Relaxed structures from a DFT study of these cases:
- a Si dangling bond (backed by three Si) with N in place of the Si near the interface of nitrided SiO2 on Si(001)
- a Si dangling bond (backed by three Si) near the interface of nitrided SiO2 on Si(001)

They can include metastable forms and reference structures, such as a clean host or a free molecule. Learned potentials proposed many of the starting structures, and made any amorphous part.

A periodic cell (H4N10O79Si168, charge +1, net moment 1 μB), relaxed in HSE06:
261
Lattice="12.1738 0 0 0 12.1738 0 0.1774 0.0424 29.7856" pbc="T T T"
O 0.745 5.74 0.165
O 4.884 9.817 0.193
Si 10.706 11.721 0.337
Si 1.62 0.281 0.372
O 7.225 2.569 0.362
Si 8.77 3.036 0.579
Si 4.028 5.359 0.576
Si 10.773 7.876 0.615
Si 6.377 10.351 0.617
Si 5.785 1.899 0.681
O 1.294 3.386 0.677
Si 3.429 9.259 0.721
Si 8.502 6.978 0.75
Si 0.08 6.328 1.577
Si 9.805 1.246 1.763
Si 1.419 2.188 1.779
Si 10.948 9.871 1.83
Si 4.864 3.651 1.933
Si 8.621 4.949 1.92
Si 3.763 7.271 1.898
Si 7.36 8.628 1.925
Si 6.109 0.018 2.026
Si 2.43 10.919 1.974
Si 11.654 1.817 3.129
Si 10.572 5.425 3.109
Si 1.846 6.74 3.142
Si 8.038 0.594 3.232
Si 6.75 4.301 3.22
Si 3.095 2.946 3.274
Si 5.569 7.897 3.257
Si 9.177 9.27 3.262
Si 0.608 10.287 3.256
Si 4.248 11.616 3.315
Si 11.072 3.632 4.545
Si 2.442 4.866 4.507
Si 9.871 7.307 4.467
Si 7.391 2.454 4.558
Si 6.165 6.085 4.626
Si 1.266 8.488 4.606
Si 4.914 9.734 4.592
Si 0.048 12.175 4.559
Si 3.712 1.223 4.713
Si 8.591 11.008 4.686
Si 9.226 3.055 5.906
Si 0.679 4.254 5.932
Si 4.286 5.461 5.896
Si 8.049 6.692 5.889
Si 11.618 7.896 5.936
Si 3.103 9.106 5.945
Si 1.851 0.594 5.975
Si 5.591 1.831 5.967
Si 6.74 10.351 5.96
Si 10.444 11.58 5.986
Si 9.825 1.246 7.305
Si 1.279 2.447 7.316
Si 4.935 3.664 7.294
Si 8.63 4.879 7.292
Si 0.066 6.08 7.299
Si 3.709 7.27 7.297
Si 7.394 8.501 7.276
Si 11.034 9.717 7.317
Si 2.491 10.929 7.303
Si 6.16 12.17 7.326
Si 8.007 0.597 8.648
Si 6.777 4.28 8.636
Si 5.56 7.872 8.63
Si 11.636 1.846 8.675
Si 3.114 3.046 8.661
Si 10.444 5.482 8.679
Si 1.89 6.675 8.668
Si 9.202 9.093 8.664
Si 0.692 10.306 8.673
Si 4.32 11.55 8.65
Si 3.712 1.206 9.995
Si 7.401 2.438 9.975
Si 11.083 3.678 10.046
Si 2.532 4.873 10.048
Si 6.173 6.082 10.043
Si 4.917 9.697 9.983
Si 8.604 10.931 9.997
Si 0.089 12.163 9.985
Si 9.793 7.276 10.069
Si 1.275 8.482 10.051
Si 5.56 1.824 11.298
Si 9.227 3.074 11.331
Si 6.756 10.288 11.307
Si 10.452 11.527 11.327
Si 1.899 0.585 11.365
Si 0.749 4.237 11.44
Si 4.35 5.512 11.422
Si 11.619 7.892 11.424
Si 3.107 9.094 11.393
Si 7.978 6.634 11.46
Si 9.924 1.244 12.586
Si 6.123 12.131 12.59
Si 5.018 3.644 12.688
Si 7.351 8.512 12.745
Si 2.426 10.916 12.726
Si 1.426 2.392 12.789
Si 8.575 4.768 12.838
Si 12.229 6.054 12.774
Si 3.73 7.333 12.831
Si 11.014 9.747 12.767
Si 8.029 0.631 13.753
Si 11.715 1.781 14.034
Si 4.295 11.512 13.973
Si 3.35 2.952 14.134
Si 1.85 6.697 14.143
Si 9.164 9.154 14.092
Si 6.737 4.096 14.229
Si 10.429 5.378 14.155
Si 5.583 7.945 14.205
Si 0.635 10.336 14.187
Si 8.598 11.156 15.239
Si 7.208 2.032 15.42
Si 2.548 4.798 15.355
Si 9.776 7.268 15.381
Si 0.152 0.058 15.531
Si 4.183 1.096 15.494
Si 11.018 3.491 15.479
Si 6.162 6.006 15.512
Si 4.963 9.888 15.512
Si 1.189 8.499 15.579
N 5.917 0.945 16.118
Si 6.578 11.442 16.487
Si 9.273 2.347 16.646
Si 10.185 12.193 16.649
Si 0.899 3.821 16.698
Si 4.155 5.83 16.729
Si 7.893 7.031 16.727
Si 2.094 0.916 16.762
Si 3.181 8.906 16.798
Si 11.363 8.115 16.854
O 7.223 8.572 16.912
H 10.803 9.497 16.85
O 3.717 7.377 16.993
O 1.532 2.394 17.225
O 9.038 3.259 18.034
O 0.739 4.843 17.952
O 2.379 12.17 18.081
O 4.204 5.185 18.224
N 7.132 10.995 18.167
N 9.948 11.378 18.188
Si 7.008 9.268 18.38
N 2.976 9.497 18.434
O 0.402 10.529 18.367
Si 1.939 10.806 18.84
O 5.553 8.895 18.938
Si 8.357 6.843 19.036
Si 8.444 11.772 18.992
O 8.18 1.196 19.217
Si 11.16 7.53 19.206
Si 11.172 10.626 19.177
O 8.105 8.469 19.305
Si 8.375 2.795 19.444
Si 0.821 5.27 19.508
O 7.096 6.044 19.636
O 0.404 6.84 19.634
Si 4.086 8.798 19.583
Si 3.802 5.638 19.734
N 9.899 6.311 19.668
O 6.914 3.441 19.765
O 3.779 7.245 19.914
N 10.938 9.073 20.019
O 2.317 5.073 20.08
O 11.839 4.43 20.263
O 11.291 11.754 20.35
O 1.93 11.005 20.44
Si 6.534 4.827 20.531
O 8.694 11.231 20.506
Si 10.327 4.885 20.687
O 4.931 4.962 20.676
N 9.359 3.382 20.757
O 4.051 9.656 20.959
Si 10.012 11.732 21.346
Si 2.907 10.573 21.653
Si 10.687 9.081 21.754
O 7.315 4.996 21.942
O 9.767 0.961 22.001
O 10.475 5.388 22.24
O 9.397 8.231 22.223
Si 9.266 2.457 22.261
O 3.452 11.938 22.317
O 10.38 10.56 22.367
O 11.999 8.567 22.55
O 2.176 9.686 22.776
O 7.816 2.266 23.005
O 5.826 0.521 23.071
O 10.348 3.042 23.291
Si 7.034 5.654 23.392
Si 10.969 4.51 23.517
O 5.438 5.552 23.476
O 7.44 7.213 23.546
Si 4.296 0.317 23.563
O 0.401 4.45 23.621
Si 0.914 9.137 23.601
Si 8.73 8.19 23.709
Si 6.972 1.247 23.961
O 2.882 5.253 24.009
O 3.833 1.762 24.165
O 8.36 9.663 24.307
O 7.771 4.781 24.542
O 0.361 10.318 24.543
O 7.912 0.097 24.552
Si 4.358 5.438 24.638
H 9.677 7.575 24.634
O 1.327 7.919 24.577
Si 1.558 4.654 24.72
O 4.175 11.395 24.75
O 10.346 5.04 24.905
Si 8.71 11.013 25.144
O 10.268 11.45 25.081
O 6.173 1.967 25.217
Si 4.618 2.462 25.428
O 4.645 4.082 25.477
O 4.512 6.786 25.515
O 1.87 3.311 25.559
Si 8.956 4.645 25.641
Si 11.64 10.919 25.729
O 1.099 5.668 25.867
O 5.348 9.385 25.922
Si 0.851 7.233 25.959
Si 4.358 10.658 26.156
O 9.049 3.156 26.273
O 11.457 7.396 26.27
Si 5.242 7.857 26.484
O 0.318 12.044 26.507
O 2.976 10.023 26.732
O 8.347 10.793 26.706
O 8.69 5.658 26.849
N 3.775 2.058 26.903
O 6.708 7.356 26.861
O 11.241 9.856 26.871
Si 2.285 2.934 27.077
O 1.654 7.825 27.216
O 9.186 8.198 27.285
Si 10.784 8.396 27.333
O 4.846 11.758 27.262
O 10.802 1.517 27.509
Si 8.129 7.002 27.51
Si 9.393 2.282 27.598
H 7.273 1.348 27.749
O 1.163 2.004 27.73
Si 2.842 8.749 27.73
Si 12.237 0.847 27.768
O 4.254 7.944 27.768
N 8.235 1.062 27.869
Si 4.208 0.86 28.052
O 2.327 4.227 28.078
Si 8.445 11.562 28.125
O 11.319 8.121 28.822
O 9.527 3.316 28.86
O 9.868 11.346 28.903
O 2.955 0.428 28.991
O 5.34 1.489 29.027
O 7.954 6.761 29.087
O 7.317 10.856 29.051
H 5.116 5.606 29.207
O 2.563 9.181 29.252
N 0.216 0.111 29.359
Si 2.085 4.673 29.63
